Relaxed point defects in RbTaO3 (R3m)

Each is one defect in a periodic cell, named by the atoms that it adds and removes. Nearby atoms may have rearranged, and its site needn't be the most stable one. Unless it was free, the lattice is the bulk crystal's, which may come from another functional.

O in place of one Ta atom (O37Rb12Ta11, charge -4, atomic moments summing to 0.9 μB), loosely relaxed in r2SCAN:
60
Lattice="-5.7212 6.6062 -4.68 2.8606 8.2578 4.68 5.7212 6.6062 -4.68" pbc="T T T"
Rb -0.011 13.231 -9.268
O 1.566 12.323 -7.243
Rb -0.002 10.033 -7.031
Ta -2.865 8.265 -5.838
Ta 2.869 8.26 -5.839
O -0.004 12.5 -5.332
O 4.268 9.164 -4.752
Rb -2.763 11.639 -4.769
Rb 2.748 11.666 -4.761
Rb -0.004 16.391 -4.758
O -1.455 9.052 -4.685
O 1.417 9.099 -4.69
O 2.921 16.616 -4.711
O -0.013 11.395 -4.606
O 1.631 14.266 -4.604
Ta 5.725 9.917 -3.505
Ta 2.859 14.884 -3.472
Ta -0.003 9.797 -3.433
O 4.142 5.699 -2.598
O 5.726 8.428 -2.51
O 4.279 10.79 -2.45
Rb 0.02 13.236 -2.493
O -1.396 5.801 -2.42
O 1.391 5.769 -2.409
O 0.005 8.237 -2.377
O -1.42 10.701 -2.393
O 1.429 10.662 -2.374
O 2.895 13.249 -2.374
Rb 5.717 13.245 -2.367
Rb -2.989 8.194 -2.312
Rb 3.007 8.168 -2.303
O 1.47 15.776 -2.334
O 4.341 15.818 -2.347
Ta 2.861 11.532 -1.186
Ta -2.869 11.571 -1.16
Ta -0.005 6.591 -1.139
O 1.465 12.384 -0.158
O 1.464 2.544 -0.082
O -0.003 5.02 -0.105
O 4.251 12.328 -0.125
O 7.122 12.334 -0.102
O -1.4 12.395 -0.136
O 0.03 14.878 -0.124
O 5.663 14.886 -0.085
O 1.392 7.447 -0.038
O -1.373 7.466 -0.04
Rb 0.007 9.917 0.004
O 2.826 9.95 -0.034
Rb 2.865 14.854 -0.042
O 4.128 7.552 0.122
Ta 2.877 8.253 1.2
Ta 0.01 13.209 1.155
Ta 5.688 13.184 1.164
O 1.462 4.191 2.242
O 2.826 6.641 2.343
O 5.687 11.529 2.253
O 0.036 11.586 2.264
Rb 2.848 11.563 2.3
O 1.385 9.136 2.366
O 4.261 9.12 2.363

Rb in place of one O atom (O35Rb13Ta12, charge +3), loosely relaxed in r2SCAN:
60
Lattice="-5.7212 6.6062 -4.68 2.8606 8.2578 4.68 5.7212 6.6062 -4.68" pbc="T T T"
O 1.332 12.465 -7.059
O 2.811 9.934 -7.011
Ta 2.862 8.377 -5.85
Ta -0.04 13.238 -5.752
O -4.101 8.928 -4.857
O -1.37 9.064 -4.76
Rb 2.719 11.625 -4.836
Rb 0.037 6.653 -4.66
O 1.479 9.108 -4.682
O 4.348 9.122 -4.712
Rb -2.802 11.573 -4.719
O -0.028 11.623 -4.731
O 1.4 14.049 -4.733
Rb 0.045 16.5 -4.695
O 2.861 16.511 -4.741
Ta 2.908 5.018 -3.545
Ta 2.968 14.789 -3.508
Ta -2.967 5.167 -3.418
Ta -0.004 9.881 -3.447
O 5.713 8.324 -2.464
Rb 4.29 10.939 -2.513
O 1.413 5.748 -2.38
O -1.501 5.799 -2.36
O 4.24 5.771 -2.411
Rb 2.824 8.201 -2.355
O 0.006 8.29 -2.372
O -1.42 10.73 -2.392
Rb -0.06 13.225 -2.365
O 1.503 15.634 -2.43
O -1.393 15.682 -2.434
O 4.288 15.678 -2.372
O 0.041 18.118 -2.415
Rb 2.885 18.198 -2.368
Rb -2.791 8.267 -2.317
O 1.439 10.794 -2.348
O 2.817 13.194 -2.349
Rb 5.853 13.391 -2.332
Ta 0.222 16.499 -1.336
Ta 0.084 6.542 -1.127
Ta -2.826 11.535 -1.111
Ta 2.488 11.725 -0.855
O 0.021 4.899 -0.053
O 1.407 7.419 -0.061
O 4.264 7.494 -0.082
O 2.807 9.999 -0.097
O 4.15 12.379 -0.091
O 7.104 12.354 -0.09
O -1.413 7.367 -0.005
Rb -0.056 9.875 0.022
O -1.517 12.384 -0.049
O 0.014 14.857 -0.049
O 5.716 14.861 -0.026
O 1.191 12.419 0.13
Ta 0.389 3.034 0.901
Ta 2.883 8.274 1.247
O 1.385 4.08 2.182
O 2.861 6.643 2.256
O 1.468 9.135 2.295
Rb 2.883 11.569 2.32
Rb 2.836 8.213 4.619

Ta in place of one O atom (O35Rb12Ta13, charge +3), loosely relaxed in r2SCAN:
60
Lattice="-5.7212 6.6062 -4.68 2.8606 8.2578 4.68 5.7212 6.6062 -4.68" pbc="T T T"
O 1.418 12.372 -7.06
Rb 0.002 9.906 -7.015
O -1.431 12.378 -7.013
Ta 2.788 8.358 -5.837
Ta 0.032 13.199 -5.729
Rb 2.665 11.466 -4.8
O 2.859 16.5 -4.762
O 1.385 9.045 -4.717
O -1.45 9.055 -4.734
O 4.202 9.062 -4.715
O -0.047 11.547 -4.704
O -1.404 14.027 -4.713
O 1.436 14.026 -4.734
Rb 0.031 16.518 -4.711
O 1.489 19.011 -4.685
O 2.853 6.623 -4.621
O 4.355 13.779 -4.475
Ta 5.717 9.623 -3.62
Ta -0.105 9.846 -3.471
Ta 2.87 14.869 -3.464
Ta 3.008 5.03 -3.403
Ta -2.815 5.053 -3.447
Ta 4.588 12.016 -2.917
O 2.79 13.183 -2.489
O 1.432 5.737 -2.385
O -1.469 5.8 -2.37
O -0.07 8.234 -2.353
O 5.678 8.209 -2.366
Rb 2.837 8.25 -2.353
O -1.518 10.689 -2.383
O 1.337 10.655 -2.406
O 6.421 11.003 -2.444
O -2.757 13.207 -2.362
O -1.366 15.684 -2.404
O 1.47 15.676 -2.386
O 4.285 15.672 -2.371
O 5.695 18.165 -2.365
Rb -2.885 8.255 -2.324
Rb 0.015 13.201 -2.346
Rb 6.204 13.711 -2.107
Ta 0.051 16.506 -1.19
Ta 0.087 6.582 -1.129
Ta 2.615 11.405 -1.122
Ta -2.75 11.619 -1.043
O 4.384 12.143 -0.818
O 1.48 2.513 -0.121
O -0.128 4.919 -0.114
O 2.876 9.849 -0.076
Rb 2.807 4.941 0.047
O 1.434 7.389 -0.038
Rb -0.027 9.847 0.034
O -1.418 12.351 -0.027
O 1.39 12.446 -0.023
Rb 2.905 14.788 -0.028
Rb -2.808 14.856 -0.008
O -0.008 14.888 -0.045
Ta 2.973 8.284 1.218
O 5.724 11.571 2.236
O 1.597 9.225 2.288
Rb 2.898 11.595 2.272

Ta in place of one O atom (O35Rb12Ta13, charge +5), loosely relaxed in r2SCAN:
60
Lattice="-5.7212 6.6062 -4.68 2.8606 8.2578 4.68 5.7212 6.6062 -4.68" pbc="T T T"
O 1.422 12.382 -7.069
Rb 0.004 9.912 -7.003
O -1.406 12.383 -6.974
Ta 2.748 8.371 -5.846
Ta 0.01 13.224 -5.701
Rb 2.618 11.458 -4.856
O -4.256 9.08 -4.757
O -1.447 9.048 -4.721
O 1.381 9.03 -4.72
O 4.216 9.039 -4.73
O -0.068 11.547 -4.677
O -1.399 14.034 -4.709
O 1.435 14.039 -4.725
O 2.88 16.476 -4.74
O 2.851 6.585 -4.556
O 1.516 18.98 -4.646
O 4.352 13.807 -4.502
Ta 5.723 9.581 -3.655
Ta -0.138 9.892 -3.497
Ta 2.861 14.94 -3.529
Ta 3.041 5.041 -3.355
Ta -2.836 5.089 -3.422
Ta 4.61 12.184 -3.055
O 2.864 13.051 -2.608
O 6.29 11.025 -2.511
O -1.459 5.804 -2.373
O 5.691 8.225 -2.367
Rb 2.852 8.267 -2.354
O -1.512 10.678 -2.365
O 1.341 10.655 -2.414
O 1.49 15.649 -2.376
O 4.299 15.631 -2.365
O -1.357 15.681 -2.4
O 5.692 18.145 -2.364
O 1.435 5.729 -2.341
O -0.059 8.229 -2.343
Rb -2.884 8.256 -2.326
O -2.732 13.184 -2.335
Rb 0.04 13.215 -2.342
Rb 6.266 13.7 -1.987
Ta 0.107 6.654 -1.208
Ta 0.069 16.491 -1.212
Ta 2.553 11.405 -1.101
Ta -2.705 11.666 -1.031
O 4.34 12.084 -0.967
O -0.266 4.942 -0.054
O 2.882 9.86 -0.074
Rb 5.74 9.945 -0.053
O 1.423 7.38 -0.021
Rb -0.017 9.839 0.044
O -1.379 12.35 -0.009
O 1.424 12.4 0.002
Rb -2.801 14.847 0.002
Rb 2.914 14.762 -0.041
O 0.006 14.872 -0.049
Rb 2.769 4.94 0.071
Ta 2.957 8.309 1.226
O 1.62 9.213 2.275
Rb 2.893 11.603 2.287
O 5.725 11.552 2.278

Ta in place of one O atom (O35Rb12Ta13, charge +7), loosely relaxed in r2SCAN:
60
Lattice="-5.7212 6.6062 -4.68 2.8606 8.2578 4.68 5.7212 6.6062 -4.68" pbc="T T T"
Rb 0.034 9.927 -7.001
O 1.423 12.414 -7.044
O 0.014 14.827 -7.035
O -1.36 12.398 -6.933
Ta 2.757 8.387 -5.898
Ta 0.014 13.257 -5.686
Rb 2.549 11.455 -4.903
O -4.205 9.05 -4.754
O -1.427 9.048 -4.708
O 1.391 9.036 -4.705
O -0.064 11.556 -4.652
O -1.393 14.059 -4.679
O 1.474 14.073 -4.719
O 2.882 16.486 -4.723
O 4.188 9.102 -4.62
O 1.51 18.966 -4.627
O 2.869 6.532 -4.509
O 4.475 13.844 -4.369
Ta 5.784 9.506 -3.716
Ta -0.142 9.881 -3.564
Ta 2.818 14.994 -3.524
Ta -2.834 5.179 -3.43
Ta 3.124 5.043 -3.341
Ta 4.557 12.273 -3.241
O 2.829 13.062 -2.669
O 6.137 11.024 -2.633
O 1.424 10.65 -2.437
O -1.368 15.673 -2.385
O 1.488 15.657 -2.355
O 0.008 18.129 -2.375
O 1.461 5.707 -2.33
O -1.449 5.868 -2.344
O -0.007 8.232 -2.332
Rb -2.843 8.299 -2.315
Rb 2.877 8.262 -2.33
O -1.464 10.698 -2.332
O -2.774 13.172 -2.307
Rb 0.031 13.222 -2.342
O 4.302 15.644 -2.332
O 5.715 18.137 -2.335
Rb 6.189 13.643 -1.951
Ta 0.181 6.651 -1.302
O 4.264 11.807 -1.286
Ta 0.068 16.504 -1.273
Ta 2.433 11.387 -1.057
Ta -2.65 11.683 -1.025
O -0.406 4.891 -0.141
Rb 5.733 9.96 -0.067
O 1.427 7.345 0.007
O 2.805 9.861 -0.01
O -1.356 12.376 0.02
Rb -2.804 14.839 -0.002
Rb 2.94 14.764 -0.045
O 0.016 14.882 -0.026
Rb 2.793 4.937 0.091
Rb -0.039 9.824 0.054
O 1.402 12.431 0.063
Ta 2.919 8.29 1.242
O 1.579 9.175 2.349
Rb 2.887 11.591 2.288

Ta in place of one O atom (O35Rb12Ta13, charge +4, atomic moments summing to 0.8 μB), loosely relaxed in r2SCAN:
60
Lattice="-5.7212 6.6062 -4.68 2.8606 8.2578 4.68 5.7212 6.6062 -4.68" pbc="T T T"
O 1.418 12.378 -7.061
Rb 0.003 9.907 -7.01
O -1.419 12.383 -6.996
Ta 2.776 8.366 -5.843
Ta 0.02 13.208 -5.711
Rb 2.646 11.465 -4.825
O 2.87 16.487 -4.752
O 1.383 9.04 -4.715
O -1.447 9.051 -4.728
O 4.213 9.05 -4.723
O -0.054 11.55 -4.693
O -1.404 14.037 -4.71
O 1.435 14.034 -4.731
O 1.496 18.998 -4.669
O 2.854 6.605 -4.595
O 4.361 13.783 -4.478
Ta 5.723 9.604 -3.631
Ta -0.117 9.858 -3.483
Ta 2.867 14.897 -3.489
Ta 3.027 5.037 -3.384
Ta -2.833 5.074 -3.432
Ta 4.599 12.066 -2.988
O 6.384 11.01 -2.473
O 2.827 13.13 -2.546
O 1.435 5.737 -2.366
O -1.468 5.802 -2.374
O 5.684 8.217 -2.367
Rb 2.843 8.263 -2.353
O -1.516 10.686 -2.377
O 1.338 10.661 -2.408
O -2.749 13.203 -2.353
O -1.363 15.686 -2.402
O 1.48 15.661 -2.379
O 4.291 15.659 -2.367
O 5.693 18.159 -2.365
O -0.068 8.234 -2.348
Rb -2.883 8.258 -2.323
Rb 0.024 13.206 -2.345
Rb 6.223 13.704 -2.061
Ta 0.102 6.615 -1.163
Ta 0.057 16.502 -1.201
Ta 2.574 11.41 -1.107
Ta -2.735 11.631 -1.039
O 4.361 12.105 -0.899
O 1.474 2.493 -0.1
O -0.175 4.939 -0.091
O 2.87 9.865 -0.072
O 1.432 7.391 -0.034
Rb -0.028 9.841 0.037
Rb 5.746 9.929 -0.04
O -1.407 12.349 -0.022
O 1.406 12.414 -0.009
Rb 2.911 14.773 -0.033
Rb -2.807 14.851 -0.007
O -0.001 14.877 -0.049
Rb 2.792 4.94 0.059
Ta 2.966 8.29 1.227
O 1.601 9.222 2.286
Rb 2.896 11.6 2.285
O 5.726 11.564 2.256

Ta in place of one O atom (O35Rb12Ta13, charge +6, atomic moments summing to 0.8 μB), loosely relaxed in r2SCAN:
60
Lattice="-5.7212 6.6062 -4.68 2.8606 8.2578 4.68 5.7212 6.6062 -4.68" pbc="T T T"
O 1.416 12.405 -7.06
Rb 0.02 9.917 -7.007
O -1.388 12.388 -6.953
Ta 2.746 8.387 -5.894
Ta 0.01 13.245 -5.708
Rb 2.583 11.46 -4.889
O -1.426 9.048 -4.709
O 1.391 9.031 -4.716
O -4.222 9.057 -4.748
O 4.209 9.056 -4.691
O -0.066 11.551 -4.666
O -1.396 14.051 -4.702
O 1.452 14.058 -4.721
O 2.888 16.469 -4.729
O 1.516 18.968 -4.636
O 2.857 6.547 -4.525
O 4.379 13.798 -4.431
Ta 5.759 9.54 -3.718
Ta -0.14 9.89 -3.534
Ta 2.848 14.954 -3.547
Ta 3.078 5.044 -3.353
Ta -2.839 5.15 -3.429
Ta 4.558 12.207 -3.121
O 2.825 13.048 -2.613
O 6.16 11.002 -2.547
O -1.455 5.834 -2.354
O 5.711 8.219 -2.373
Rb 2.858 8.273 -2.352
O 1.385 10.658 -2.42
Rb 0.032 13.218 -2.351
O 1.493 15.648 -2.36
O -1.355 15.677 -2.395
O 0.009 18.134 -2.381
O 5.7 18.142 -2.353
O 1.446 5.718 -2.323
O -0.036 8.226 -2.328
Rb -2.862 8.285 -2.326
O -1.485 10.685 -2.347
O -2.742 13.169 -2.319
O 4.307 15.634 -2.348
Rb 6.254 13.682 -1.975
Ta 0.09 16.494 -1.262
Ta 0.144 6.651 -1.247
Ta 2.483 11.422 -1.077
O 4.303 11.993 -1.071
Ta -2.672 11.686 -1.029
O -0.317 4.912 -0.079
Rb 5.742 9.953 -0.057
O 1.424 7.37 -0.004
Rb -0.028 9.828 0.042
O 2.848 9.869 -0.049
O -1.362 12.365 0.008
O 1.401 12.408 0.046
Rb -2.805 14.845 -0.013
Rb 2.933 14.763 -0.04
O 0.015 14.875 -0.035
Rb 2.784 4.939 0.081
Ta 2.943 8.316 1.219
O 1.609 9.203 2.298
Rb 2.894 11.601 2.291

Ta in place of one Rb atom (O36Rb11Ta13, charge +4), loosely relaxed in r2SCAN:
60
Lattice="-5.7212 6.6062 -4.68 2.8606 8.2578 4.68 5.7212 6.6062 -4.68" pbc="T T T"
O -1.136 12.484 -7.428
O 1.303 12.307 -7.236
O 0.047 14.843 -7.151
Ta -0.026 13.237 -5.697
O -0.041 11.561 -4.779
O -1.497 8.983 -4.685
O 1.432 9.059 -4.699
O 4.282 9.053 -4.724
Rb 2.843 11.552 -4.721
O 1.417 14.008 -4.745
Rb 0.01 16.503 -4.709
O 2.82 16.545 -4.72
O 1.705 19.269 -4.701
Ta 3.149 20.618 -4.209
Ta 5.701 9.781 -3.58
Ta 0.031 9.806 -3.507
Ta 2.873 14.814 -3.408
O -1.442 5.809 -2.405
O 1.527 5.779 -2.38
Rb -2.875 8.182 -2.365
O 0.002 8.279 -2.383
O -1.435 10.746 -2.369
O 1.423 10.72 -2.393
O 4.285 10.712 -2.388
O 2.861 13.215 -2.386
O 4.268 15.663 -2.371
O 0.052 18.188 -2.382
Rb 2.877 8.206 -2.334
Rb -0.008 13.183 -2.33
Rb 5.742 13.18 -2.333
O 1.382 15.619 -2.314
Rb 2.841 18.03 -2.269
O -2.786 13.378 -2.172
Ta -2.889 11.362 -1.28
Ta 2.886 11.424 -1.253
Ta -0.046 16.54 -1.19
Ta 5.741 16.437 -1.116
Ta 0.015 6.632 -1.017
O 1.411 2.553 -0.073
O -0.018 4.987 -0.064
O 2.842 9.948 -0.057
O 1.42 12.418 -0.054
O -0.673 14.842 -0.07
O 5.732 14.872 -0.063
Rb 2.864 4.962 -0.019
O -1.426 7.435 -0.022
O 1.425 7.43 0.008
O 4.281 7.409 -0.049
Rb -0.019 9.908 -0.003
O 4.365 12.382 -0.037
Rb 2.861 14.835 -0.002
O -1.542 12.441 0.088
Ta 0.215 13.091 1.235
Ta 5.609 13.191 1.16
Ta 2.85 8.289 1.306
O 4.271 9.179 2.226
O 1.422 4.147 2.304
O 1.433 9.105 2.329
O 0.011 11.576 2.303
Rb 2.881 11.575 2.319

Ta in place of one Rb atom (O36Rb11Ta13, charge +3, atomic moments summing to 0.7 μB), loosely relaxed in r2SCAN:
60
Lattice="-5.7212 6.6062 -4.68 2.8606 8.2578 4.68 5.7212 6.6062 -4.68" pbc="T T T"
O -1.282 12.432 -7.287
O 1.282 12.425 -7.276
Ta -2.887 8.19 -5.794
Ta -0.003 13.256 -5.687
O -0.003 11.581 -4.77
O -1.448 9.055 -4.7
O 1.441 9.056 -4.699
O 4.282 9.086 -4.729
Rb 2.85 11.554 -4.727
O 1.429 14.033 -4.736
Rb 0.018 16.52 -4.687
O 2.858 16.569 -4.725
O 1.585 19.219 -4.701
Ta 2.873 20.604 -4.106
Ta 5.705 9.787 -3.567
Ta 0.035 9.799 -3.532
Ta 2.881 14.833 -3.401
O 5.721 8.229 -2.453
O -1.451 5.779 -2.383
O 1.454 5.782 -2.379
O -0.004 8.279 -2.39
O -1.428 10.748 -2.373
O 1.428 10.72 -2.39
O 4.288 10.705 -2.381
O 2.859 13.217 -2.391
O 1.429 15.656 -2.363
O 4.289 15.662 -2.362
Rb -2.861 8.199 -2.348
Rb 2.865 8.203 -2.333
Rb -0.001 13.183 -2.332
Rb 5.726 13.174 -2.336
Rb 2.856 18.049 -2.287
Ta -2.863 11.389 -1.298
Ta 2.872 11.422 -1.245
Ta 5.764 16.441 -1.128
Ta 0.008 6.62 -1.03
O -0.003 4.969 -0.05
O 2.856 9.934 -0.053
O 5.785 14.881 -0.053
O 1.432 2.489 -0.043
Rb 2.874 4.95 -0.045
O -1.423 7.43 -0.027
O 1.414 7.432 -0.018
O 4.296 7.429 -0.041
Rb -0.016 9.913 -0.009
O 1.415 12.382 -0.042
O 4.307 12.382 -0.046
O -1.582 12.6 -0.022
Rb 2.859 14.834 -0.008
O -0.092 14.874 -0.048
Ta 0.184 13.139 1.195
Ta 5.545 13.144 1.193
Ta 2.855 8.262 1.298
O 1.425 4.123 2.308
O 2.858 6.663 2.338
O 1.431 9.097 2.308
O 4.282 9.096 2.297
Rb 2.865 11.537 2.334
O -0.028 11.589 2.281
O 5.744 11.596 2.275

One Rb vacancy (O78Rb25Ta26, charge -1), relaxed in r2SCAN:
129
Lattice="-8.5817 8.2578 4.68 -11.4423 -3.3031 -4.68 -2.8606 -11.5609 4.68" pbc="T T T"
O -12.876 -4.129 -2.388
O -10.012 -4.134 -2.39
O -11.437 -1.649 -2.387
Rb -11.444 -6.604 -2.348
Rb -14.302 -1.652 -2.348
Rb -8.583 -1.65 -2.348
Ta -14.307 -8.265 -1.111
Ta -11.446 -3.3 -1.148
Ta -5.717 -3.297 -1.11
Ta -14.316 1.659 -1.111
O -12.868 -12.396 -0.058
O -14.297 -9.894 -0.074
O -15.714 -7.442 -0.078
O -12.879 -7.438 -0.065
O -9.997 -7.44 -0.066
O -11.44 -4.943 -0.061
O -5.721 -4.932 -0.075
O -15.748 -2.487 -0.065
O -12.863 -2.485 -0.064
O -10.024 -2.484 -0.063
O -7.144 -2.481 -0.067
O -4.307 -2.483 -0.073
O -14.303 0.008 -0.064
O -8.582 0.017 -0.064
O -2.857 0.009 -0.056
O -18.607 2.475 -0.057
O -15.722 2.465 -0.077
O -12.892 2.465 -0.076
Rb -11.443 -9.911 -0.014
Rb -14.306 -4.956 -0.009
Rb -8.581 -4.953 -0.008
Rb -17.168 0.002 -0.014
Rb -11.446 0.003 -0.009
Rb -5.721 0.002 -0.014
Ta -14.311 -11.607 1.227
Ta -17.175 -6.598 1.236
Ta -11.446 -6.596 1.215
Ta -5.725 -6.614 1.236
Ta -14.301 -1.653 1.216
Ta -8.59 -1.652 1.215
Ta -2.818 -1.631 1.227
Ta -17.207 3.338 1.227
Ta -11.439 3.308 1.235
O -15.71 -10.763 2.263
O -12.881 -10.754 2.274
O -7.163 -10.755 2.27
O -10.002 -10.741 2.27
O -17.163 -8.252 2.269
Rb -14.307 -8.266 2.324
Rb -8.573 -8.262 2.33
O -11.442 -8.244 2.274
O -5.706 -8.237 2.271
O -18.585 -5.804 2.269
O -15.752 -5.793 2.267
O -12.859 -5.787 2.273
O -10.024 -5.789 2.276
O -7.132 -5.789 2.265
O -4.295 -5.785 2.267
O -20.033 -3.283 2.271
Rb -17.175 -3.308 2.331
O -14.303 -3.289 2.276
Rb -11.443 -3.302 2.335
O -8.582 -3.287 2.276
Rb -5.714 -3.3 2.325
O -2.848 -3.272 2.268
O -18.604 -0.833 2.272
O -15.722 -0.833 2.271
O -12.886 -0.836 2.276
O -10 -0.832 2.273
O -7.163 -0.834 2.273
O -4.272 -0.824 2.273
O -17.174 1.667 2.275
Rb -14.311 1.659 2.324
O -11.443 1.674 2.268
Rb -8.583 1.664 2.331
O -5.719 1.664 2.273
O -15.768 4.121 2.267
O -12.868 4.126 2.266
O -10.038 4.13 2.269
O -7.129 4.127 2.268
Ta -11.453 -9.908 3.551
Ta -5.683 -9.935 3.602
Ta -20.073 -4.975 3.6
Ta -14.295 -4.947 3.575
Ta -8.595 -4.945 3.574
Ta -17.164 0.011 3.551
Ta -11.447 -0.011 3.575
Ta -5.719 -0.004 3.552
Ta -8.583 5.006 3.601
O -12.86 -9.088 4.608
O -10.021 -9.092 4.61
O -7.118 -9.102 4.608
O -4.289 -9.097 4.622
O -20.03 -6.604 4.627
O -14.307 -6.588 4.607
O -8.577 -6.593 4.61
O -18.629 -4.15 4.608
O -15.725 -4.137 4.608
O -12.89 -4.139 4.623
O -9.995 -4.139 4.622
O -7.164 -4.143 4.607
O -17.164 -1.64 4.611
O -11.439 -1.631 4.625
O -5.723 -1.638 4.611
O -15.743 0.816 4.609
O -12.855 0.822 4.605
O -10.025 0.822 4.609
O -7.141 0.821 4.608
O -8.582 3.342 4.611
O -10.007 5.786 4.622
Rb -17.169 -6.604 4.67
Rb -11.444 -6.605 4.672
Rb -5.721 -6.61 4.67
Rb -14.304 -1.651 4.671
Rb -8.583 -1.651 4.671
Rb -11.441 3.307 4.669
Ta -8.593 -8.254 5.904
Ta -17.16 -3.294 5.903
Ta -8.583 1.645 5.904
Ta -11.446 -3.302 5.974
O -7.162 -7.447 6.947
O -17.169 -4.938 6.947
O -9.994 2.475 6.944
Rb -14.304 -4.951 7.017
Rb -8.587 -4.955 7.017
O -11.441 -4.945 6.958
O -12.865 -2.482 6.955
O -10.018 -2.483 6.959
Rb -11.442 -0.002 7.017
